Relaxed structures: Pm-3m KTaO3(110) on F-43m GaAs(110)

1 cell of KTaO3(110) on 1 of GaAs(110), with [001] along [1-10]; the film is strained by +0.3% and +0.3% in the plane and −0.1% along its normal. The learned potential PET-MAD placed the film on the substrate, for up to three pairs of terminations. DFT then relaxed up to 6 Å on each side of the interface, with the rest of the substrate held and the rest of the film rigid, and the same atoms of each slab alone.

The interface (12 As, 12 Ga, 7 K, 21 O and 7 Ta atoms), relaxed in r2SCAN+rVV10:
59
Lattice="3.9949 0 0 0 5.6497 0 0 0 57.6" pbc="T T F"
As 3.987 1.229 7.069
Ga 1.99 2.421 7.738
Ga 3.994 0.015 9.222
As 1.995 4.246 9.322
As 3.994 1.387 11.288
Ga 1.997 2.811 11.319
Ga 0 0 13.301
As 1.998 4.237 13.301
As 0 1.412 15.299
Ga 1.998 2.825 15.299
Ga 0 0 17.296
As 1.998 4.237 17.296
As 0 1.412 19.294
Ga 1.998 2.825 19.294
Ga 0 0 21.291
As 1.998 4.237 21.291
As 0 1.412 23.288
Ga 1.998 2.825 23.288
As 1.998 4.233 25.279
Ga 0 5.648 25.294
As 0.002 1.435 27.271
Ga 1.999 2.848 27.31
Ga 3.994 5.492 29.115
As 2 4.117 29.358
O 3.938 0.682 30.913
K 1.905 2.345 31.977
O 1.917 5.182 32.512
Ta 3.887 5.353 32.479
O 3.921 3.652 33.557
O 3.911 0.982 33.809
Ta 3.896 2.539 35.146
O 1.917 2.49 35.156
K 1.907 5.338 35.201
O 3.913 1.095 36.549
O 3.911 3.945 36.493
K 1.913 2.531 37.954
O 1.913 5.356 37.954
Ta 3.911 5.356 37.954
O 3.911 1.118 39.361
O 3.911 3.943 39.361
O 1.913 2.531 40.767
Ta 3.911 2.531 40.767
K 1.913 5.356 40.767
O 3.911 1.118 42.173
O 3.911 3.943 42.173
K 1.913 2.531 43.58
O 1.913 5.356 43.58
Ta 3.911 5.356 43.58
O 3.911 1.118 44.986
O 3.911 3.943 44.986
K 1.913 5.356 46.346
O 1.913 2.523 46.362
Ta 3.909 2.579 46.398
O 3.91 0.988 47.684
O 3.912 3.672 47.966
Ta 3.905 5.444 49.082
O 1.913 5.126 49.156
K 1.911 2.448 49.73
O 3.911 0.863 50.517

The strained slab of Pm-3m KTaO3(110) alone (7 K, 21 O and 7 Ta atoms), relaxed in r2SCAN+rVV10:
35
Lattice="3.9949 0 0 0 5.6497 0 0 0 33.6" pbc="T T F"
O 3.904 0.802 7.063
K 1.912 2.394 7.82
O 1.906 5.078 8.435
Ta 3.909 5.399 8.508
O 3.902 3.602 9.569
O 3.904 0.936 9.913
O 1.905 2.491 11.204
Ta 3.963 2.55 11.164
K 1.922 5.331 11.23
O 3.907 3.952 12.526
O 3.905 1.099 12.603
K 1.913 2.537 13.984
O 1.913 5.362 13.984
Ta 3.91 5.362 13.984
O 3.91 1.124 15.39
O 3.91 3.949 15.39
O 1.913 2.537 16.796
Ta 3.91 2.537 16.796
K 1.913 5.362 16.796
O 3.91 1.124 18.203
O 3.91 3.949 18.203
K 1.913 2.537 19.609
O 1.913 5.362 19.609
Ta 3.91 5.362 19.609
O 3.91 1.124 21.015
O 3.91 3.949 21.015
O 1.913 2.529 22.391
Ta 3.909 2.585 22.427
K 1.913 5.362 22.375
O 3.91 0.994 23.713
O 3.912 3.678 23.996
Ta 3.905 5.45 25.112
O 1.913 5.132 25.185
K 1.911 2.454 25.759
O 3.911 0.869 26.547
